Relaxed structures from a DFT study of NO adsorbed on Ru(10-11)

They can include metastable forms and reference structures, such as a clean host or a free molecule. Learned potentials proposed many of the starting structures, and made any amorphous part.

A slab (NORu56), relaxed in rev-vdW-DF2 with the first 28 atoms held:
58
Lattice="9.7555 0 0 -4.8777 9.4871 0 0 0 22.5" pbc="T T F"
Ru 3.493 0 6
Ru 8.371 1.355 6
Ru 3.493 2.711 6
Ru -1.385 4.066 6
Ru 3.493 5.421 6
Ru -1.385 6.777 6
Ru 3.493 8.132 6
Ru 0.866 0 6.343
Ru 5.743 1.355 6.343
Ru 0.866 2.711 6.343
Ru 5.744 4.066 6.343
Ru 0.866 5.421 6.343
Ru 5.744 6.777 6.343
Ru 0.866 8.132 6.343
Ru 7.241 0 8.058
Ru 2.363 1.355 8.058
Ru 7.241 2.711 8.058
Ru 2.363 4.066 8.058
Ru -2.515 5.421 8.058
Ru 2.363 6.777 8.058
Ru -2.515 8.132 8.058
Ru 4.614 0 8.401
Ru -0.264 1.355 8.401
Ru 4.614 2.711 8.401
Ru -0.264 4.066 8.401
Ru 4.614 5.421 8.401
Ru -0.264 6.777 8.401
Ru 4.614 8.132 8.401
Ru 1.224 2.715 10.149
Ru 6.107 6.788 10.148
Ru 1.232 0.005 10.158
Ru 6.115 1.358 10.16
Ru 6.095 4.072 10.154
Ru 1.22 5.429 10.156
Ru 1.235 8.143 10.159
Ru 8.355 0.003 10.475
Ru 3.481 1.367 10.475
Ru 8.351 2.707 10.493
Ru 3.474 4.075 10.484
Ru -1.403 5.423 10.484
Ru 3.472 6.79 10.493
Ru -1.399 8.13 10.475
Ru 4.986 0.006 12.12
Ru 5.008 2.718 12.14
Ru 0.131 4.063 12.136
Ru 5.007 5.439 12.135
Ru 0.141 6.78 12.14
Ru 0.16 1.373 12.198
Ru 5.035 8.124 12.202
Ru 2.411 0.003 12.436
Ru 2.358 2.721 12.426
Ru 7.213 4.083 12.424
Ru 2.338 5.412 12.43
Ru -2.514 6.779 12.425
Ru 7.254 1.433 12.508
Ru 2.373 8.072 12.507
N 7.952 0.008 13.657
O 9.331 0.006 13.746

A slab (NORu56), relaxed in rev-vdW-DF2 with the first 28 atoms held:
58
Lattice="9.7555 0 0 -4.8777 9.4871 0 0 0 22.5" pbc="T T F"
Ru 3.493 0 6
Ru 8.371 1.355 6
Ru 3.493 2.711 6
Ru -1.385 4.066 6
Ru 3.493 5.421 6
Ru -1.385 6.777 6
Ru 3.493 8.132 6
Ru 0.866 0 6.343
Ru 5.743 1.355 6.343
Ru 0.866 2.711 6.343
Ru 5.744 4.066 6.343
Ru 0.866 5.421 6.343
Ru 5.744 6.777 6.343
Ru 0.866 8.132 6.343
Ru 7.241 0 8.058
Ru 2.363 1.355 8.058
Ru 7.241 2.711 8.058
Ru 2.363 4.066 8.058
Ru -2.515 5.421 8.058
Ru 2.363 6.777 8.058
Ru -2.515 8.132 8.058
Ru 4.614 0 8.401
Ru -0.264 1.355 8.401
Ru 4.614 2.711 8.401
Ru -0.264 4.066 8.401
Ru 4.614 5.421 8.401
Ru -0.264 6.777 8.401
Ru 4.614 8.132 8.401
Ru 1.233 0.013 10.144
Ru 1.228 2.714 10.128
Ru 1.239 8.136 10.124
Ru 6.105 1.357 10.165
Ru 6.1 4.071 10.154
Ru 1.222 5.426 10.151
Ru 6.098 6.792 10.156
Ru 8.358 0 10.479
Ru 3.469 1.359 10.471
Ru 8.351 2.72 10.479
Ru 3.478 4.065 10.494
Ru -1.412 5.426 10.476
Ru 3.479 6.774 10.484
Ru -1.391 8.143 10.488
Ru 0.136 1.356 12.135
Ru 0.144 4.078 12.137
Ru 5.008 5.443 12.141
Ru 0.131 6.764 12.136
Ru 5.009 8.147 12.145
Ru 5.034 0.029 12.249
Ru 5.028 2.729 12.187
Ru 7.286 1.37 12.439
Ru 7.233 4.084 12.419
Ru 2.339 5.444 12.424
Ru -2.538 6.769 12.424
Ru 2.331 8.135 12.421
Ru 2.301 2.758 12.493
Ru -2.505 9.452 12.505
N 3.796 0.728 13.613
O 3.805 2.095 13.814

A slab (NORu56), relaxed in rev-vdW-DF2 with the first 28 atoms held:
58
Lattice="9.7555 0 0 -4.8777 9.4871 0 0 0 22.5" pbc="T T F"
Ru 3.493 0 6
Ru 8.371 1.355 6
Ru 3.493 2.711 6
Ru -1.385 4.066 6
Ru 3.493 5.421 6
Ru -1.385 6.777 6
Ru 3.493 8.132 6
Ru 0.866 0 6.343
Ru 5.743 1.355 6.343
Ru 0.866 2.711 6.343
Ru 5.744 4.066 6.343
Ru 0.866 5.421 6.343
Ru 5.744 6.777 6.343
Ru 0.866 8.132 6.343
Ru 7.241 0 8.058
Ru 2.363 1.355 8.058
Ru 7.241 2.711 8.058
Ru 2.363 4.066 8.058
Ru -2.515 5.421 8.058
Ru 2.363 6.777 8.058
Ru -2.515 8.132 8.058
Ru 4.614 0 8.401
Ru -0.264 1.355 8.401
Ru 4.614 2.711 8.401
Ru -0.264 4.066 8.401
Ru 4.614 5.421 8.401
Ru -0.264 6.777 8.401
Ru 4.614 8.132 8.401
Ru 1.222 0.017 10.148
Ru 1.234 2.719 10.143
Ru 1.223 5.418 10.148
Ru 6.109 1.368 10.157
Ru 6.108 4.066 10.157
Ru 6.098 6.779 10.153
Ru 1.22 8.144 10.153
Ru 8.356 0.002 10.484
Ru 3.474 1.353 10.478
Ru -1.372 2.716 10.495
Ru 3.475 4.079 10.478
Ru -1.4 5.431 10.482
Ru 3.47 6.778 10.49
Ru -1.409 8.139 10.49
Ru 5.012 0.008 12.142
Ru 0.137 1.359 12.147
Ru 5.027 2.713 12.137
Ru 0.137 4.077 12.146
Ru 5.018 5.421 12.143
Ru 0.135 6.788 12.142
Ru 5.01 8.134 12.142
Ru 7.231 1.358 12.432
Ru 7.231 4.072 12.428
Ru 2.343 5.457 12.424
Ru -2.53 6.776 12.425
Ru 2.347 8.144 12.424
Ru -2.535 9.464 12.422
Ru 2.392 2.717 12.673
N 2.54 2.728 14.426
O 2.64 2.738 15.592

A slab (NORu56), relaxed in rev-vdW-DF2 with the first 28 atoms held:
58
Lattice="9.7555 0 0 -4.8777 9.4871 0 0 0 22.5" pbc="T T F"
Ru 3.493 0 6
Ru 8.371 1.355 6
Ru 3.493 2.711 6
Ru -1.385 4.066 6
Ru 3.493 5.421 6
Ru -1.385 6.777 6
Ru 3.493 8.132 6
Ru 0.866 0 6.343
Ru 5.743 1.355 6.343
Ru 0.866 2.711 6.343
Ru 5.744 4.066 6.343
Ru 0.866 5.421 6.343
Ru 5.744 6.777 6.343
Ru 0.866 8.132 6.343
Ru 7.241 0 8.058
Ru 2.363 1.355 8.058
Ru 7.241 2.711 8.058
Ru 2.363 4.066 8.058
Ru -2.515 5.421 8.058
Ru 2.363 6.777 8.058
Ru -2.515 8.132 8.058
Ru 4.614 0 8.401
Ru -0.264 1.355 8.401
Ru 4.614 2.711 8.401
Ru -0.264 4.066 8.401
Ru 4.614 5.421 8.401
Ru -0.264 6.777 8.401
Ru 4.614 8.132 8.401
Ru 1.232 0.007 10.149
Ru 1.225 5.428 10.148
Ru 6.11 1.362 10.151
Ru 1.227 2.727 10.151
Ru 6.111 4.061 10.163
Ru 6.109 6.796 10.166
Ru 1.227 8.133 10.152
Ru 8.351 0.007 10.486
Ru 3.473 1.361 10.485
Ru -1.386 2.699 10.456
Ru 3.488 4.068 10.485
Ru -1.406 5.426 10.483
Ru 3.485 6.783 10.484
Ru -1.387 8.153 10.456
Ru 0.139 1.373 12.14
Ru 4.998 2.672 12.145
Ru 0.12 4.069 12.137
Ru 0.124 6.784 12.137
Ru 4.995 8.183 12.145
Ru 0.136 9.485 12.136
Ru 4.997 5.429 12.192
Ru 2.345 0.002 12.423
Ru 7.225 1.362 12.427
Ru 2.352 2.732 12.428
Ru 2.333 5.427 12.413
Ru 2.35 8.124 12.427
Ru 7.216 4.037 12.497
Ru -2.535 6.816 12.498
N 6.383 5.428 13.736
O 6.265 5.431 14.952

A slab (NORu56), relaxed in rev-vdW-DF2 with the first 28 atoms held:
58
Lattice="9.7555 0 0 -4.8777 9.4871 0 0 0 22.5" pbc="T T F"
Ru 3.493 0 6
Ru 8.371 1.355 6
Ru 3.493 2.711 6
Ru -1.385 4.066 6
Ru 3.493 5.421 6
Ru -1.385 6.777 6
Ru 3.493 8.132 6
Ru 0.866 0 6.343
Ru 5.743 1.355 6.343
Ru 0.866 2.711 6.343
Ru 5.744 4.066 6.343
Ru 0.866 5.421 6.343
Ru 5.744 6.777 6.343
Ru 0.866 8.132 6.343
Ru 7.241 0 8.058
Ru 2.363 1.355 8.058
Ru 7.241 2.711 8.058
Ru 2.363 4.066 8.058
Ru -2.515 5.421 8.058
Ru 2.363 6.777 8.058
Ru -2.515 8.132 8.058
Ru 4.614 0 8.401
Ru -0.264 1.355 8.401
Ru 4.614 2.711 8.401
Ru -0.264 4.066 8.401
Ru 4.614 5.421 8.401
Ru -0.264 6.777 8.401
Ru 4.614 8.132 8.401
Ru 6.11 1.362 10.149
Ru 6.103 6.783 10.148
Ru 1.228 0.001 10.152
Ru 1.233 2.717 10.151
Ru 6.105 4.082 10.152
Ru 1.233 5.417 10.164
Ru 1.231 8.15 10.167
Ru 8.37 0.021 10.455
Ru 3.474 1.362 10.487
Ru 8.351 2.716 10.485
Ru 3.492 4.054 10.456
Ru -1.389 5.422 10.485
Ru 3.472 6.781 10.483
Ru -1.393 8.139 10.484
Ru 4.996 0.051 12.146
Ru 0.136 1.352 12.136
Ru 5.017 2.728 12.141
Ru 0.121 4.027 12.146
Ru 4.998 5.424 12.138
Ru 5.002 8.139 12.138
Ru 0.12 6.784 12.193
Ru 7.224 1.357 12.423
Ru 2.348 2.717 12.427
Ru 7.23 4.087 12.428
Ru -2.545 6.782 12.413
Ru -2.527 9.48 12.428
Ru 2.339 5.392 12.498
Ru 2.342 8.171 12.499
N 1.508 6.784 13.738
O 1.383 6.787 14.953
